Relaxed structures: P-3m1 La2O2S(0001) on P63/mmc MoS2(0001)

4 cells of La2O2S(0001) on 7 of MoS2(0001), with [1-210] along [5-4-10]; the film is strained by +3.9% and +3.9% in the plane and −3.3% along its normal. The learned potential PET-MAD placed the film on the substrate, for up to three pairs of terminations. DFT then relaxed up to 6 Å on each side of the interface, with the rest of the substrate held and the rest of the film rigid, and the same atoms of each slab alone.

The interface (24 La, 28 Mo, 24 O and 68 S atoms), relaxed in r2SCAN+rVV10:
144
Lattice="-1.5874 8.2483 0 -6.3495 -5.4989 0 0 0 56" pbc="T T F"
S -6.351 -1.832 6.687
S -3.176 -1.832 6.687
S -4.763 0.918 6.687
S -1.589 0.918 6.687
S -6.351 3.667 6.687
S -3.176 3.667 6.687
S -1.589 6.417 6.687
Mo -6.352 -3.666 8.243
Mo -4.764 -0.916 8.243
Mo -1.59 -0.916 8.243
Mo -6.352 1.833 8.243
Mo -3.177 1.833 8.243
Mo -4.764 4.583 8.243
Mo -1.59 4.583 8.243
S -6.352 -1.831 9.798
S -3.177 -1.831 9.798
S -4.764 0.918 9.798
S -1.589 0.918 9.798
S -6.352 3.668 9.798
S -3.177 3.668 9.798
S -1.589 6.417 9.798
S -6.349 -3.666 12.848
S -4.762 -0.916 12.848
S -1.587 -0.916 12.848
S -6.349 1.833 12.848
S -3.175 1.833 12.848
S -4.762 4.582 12.848
S -1.587 4.582 12.848
Mo -6.349 -1.833 14.404
Mo -3.175 -1.833 14.404
Mo -4.762 0.916 14.404
Mo -1.587 0.916 14.404
Mo -6.349 3.666 14.404
Mo -3.175 3.666 14.404
Mo -1.587 6.415 14.404
S -6.349 -3.666 15.959
S -4.762 -0.916 15.959
S -1.587 -0.916 15.959
S -6.349 1.833 15.959
S -3.175 1.833 15.959
S -4.762 4.582 15.959
S -1.587 4.582 15.959
S -6.349 -1.833 19.049
S -3.175 -1.833 19.049
S -4.762 0.916 19.049
S -1.587 0.916 19.049
S -6.349 3.666 19.049
S -3.175 3.666 19.049
S -1.587 6.415 19.049
Mo -6.349 -3.666 20.605
Mo -4.762 -0.916 20.605
Mo -1.587 -0.916 20.605
Mo -6.349 1.833 20.605
Mo -3.175 1.833 20.605
Mo -4.762 4.582 20.605
Mo -1.587 4.582 20.605
S -6.349 -1.833 22.161
S -3.175 -1.833 22.161
S -4.762 0.916 22.161
S -1.587 0.916 22.161
S -6.349 3.666 22.161
S -3.175 3.666 22.161
S -1.587 6.415 22.161
S -6.356 -3.665 25.29
S -4.761 -0.92 25.312
S -1.588 -0.929 25.29
S -6.34 1.833 25.288
S -3.179 1.832 25.301
S -4.756 4.581 25.301
S -1.586 4.572 25.3
Mo -1.589 0.903 26.843
Mo -6.355 3.666 26.841
Mo -1.579 6.413 26.84
Mo -6.355 -1.841 26.861
Mo -3.168 -1.841 26.861
Mo -4.762 0.919 26.861
Mo -3.174 3.661 26.863
S -6.365 -3.68 28.402
S -4.761 -0.92 28.416
S -1.57 -0.93 28.401
S -6.35 1.848 28.399
S -3.167 1.828 28.42
S -4.767 4.572 28.419
S -1.588 4.587 28.419
O -5.483 -3.169 31.241
O -2.359 -0.375 31.242
O -6.338 0.92 31.244
O -3.144 3.712 31.237
La -4.734 -0.873 31.731
La -1.566 1.87 31.72
La -5.516 3.265 31.721
La -2.34 5.987 31.721
S -6.315 -5.456 33.603
S -3.131 -2.709 33.608
S -7.117 -1.341 33.608
S -3.939 1.428 33.608
La -5.522 -3.168 35.486
La -2.346 -0.415 35.485
La -6.318 0.959 35.485
La -3.142 3.708 35.485
O -4.729 -0.874 36.094
O -1.554 1.875 36.094
O -5.522 3.25 36.094
O -2.348 5.999 36.094
O -5.522 -3.167 37.825
O -2.347 -0.417 37.825
O -6.316 0.957 37.825
O -3.141 3.707 37.825
La -4.728 -0.874 38.431
La -1.553 1.875 38.431
La -5.522 3.25 38.431
La -2.347 5.999 38.431
S -6.314 -5.456 40.312
S -3.14 -2.706 40.312
S -7.108 -1.332 40.312
S -3.933 1.418 40.312
La -5.522 -3.165 42.191
La -2.347 -0.416 42.191
La -6.316 0.959 42.191
La -3.141 3.709 42.191
O -4.729 -0.874 42.798
O -1.554 1.875 42.798
O -5.522 3.25 42.798
O -2.348 5.999 42.798
O -5.522 -3.167 44.529
O -2.347 -0.417 44.529
O -6.316 0.957 44.529
O -3.141 3.707 44.529
La -4.729 -0.884 45.135
La -1.554 1.865 45.135
La -5.523 3.24 45.135
La -2.348 5.989 45.135
S -6.318 -5.462 47.041
S -3.143 -2.712 47.041
S -7.112 -1.338 47.041
S -3.937 1.412 47.041
La -5.523 -3.176 48.948
La -2.348 -0.426 48.948
La -6.317 0.948 48.948
La -3.142 3.698 48.948
O -4.729 -0.883 49.467
O -1.555 1.866 49.467
O -5.523 3.241 49.467
O -2.348 5.99 49.467

The strained slab of P-3m1 La2O2S(0001) alone (24 La, 24 O and 12 S atoms), relaxed in r2SCAN+rVV10:
60
Lattice="-1.5874 8.2483 0 -6.3495 -5.4989 0 0 0 32" pbc="T T F"
O -5.501 -3.233 6.907
O -2.397 -0.361 6.907
O -6.322 0.917 6.911
O -3.112 3.74 6.908
La -4.709 -0.838 7.422
La -1.564 1.838 7.42
La -5.56 3.281 7.424
La -2.316 5.928 7.425
S -6.316 -5.469 9.308
S -3.139 -2.712 9.306
S -7.105 -1.344 9.311
S -3.937 1.415 9.312
La -5.52 -3.173 11.188
La -2.346 -0.424 11.188
La -6.314 0.951 11.189
La -3.14 3.701 11.188
O -4.727 -0.882 11.796
O -1.552 1.867 11.796
O -5.521 3.242 11.796
O -2.346 5.992 11.796
O -5.521 -3.175 13.527
O -2.346 -0.425 13.527
O -6.314 0.95 13.527
O -3.139 3.699 13.527
La -4.727 -0.882 14.133
La -1.552 1.867 14.133
La -5.52 3.242 14.133
La -2.346 5.992 14.133
S -6.313 -5.464 16.014
S -3.138 -2.714 16.014
S -7.107 -1.34 16.014
S -3.932 1.41 16.014
La -5.521 -3.173 17.893
La -2.346 -0.423 17.893
La -6.314 0.952 17.893
La -3.14 3.701 17.893
O -4.727 -0.882 18.5
O -1.552 1.867 18.5
O -5.521 3.242 18.5
O -2.346 5.992 18.5
O -5.521 -3.175 20.231
O -2.346 -0.425 20.231
O -6.314 0.95 20.231
O -3.139 3.699 20.231
La -4.728 -0.892 20.837
La -1.553 1.857 20.837
La -5.521 3.232 20.837
La -2.346 5.982 20.837
S -6.316 -5.469 22.743
S -3.142 -2.72 22.743
S -7.11 -1.345 22.743
S -3.935 1.404 22.743
La -5.522 -3.184 24.65
La -2.347 -0.434 24.65
La -6.315 0.94 24.65
La -3.14 3.69 24.65
O -4.728 -0.891 25.169
O -1.553 1.859 25.169
O -5.522 3.233 25.169
O -2.347 5.983 25.169
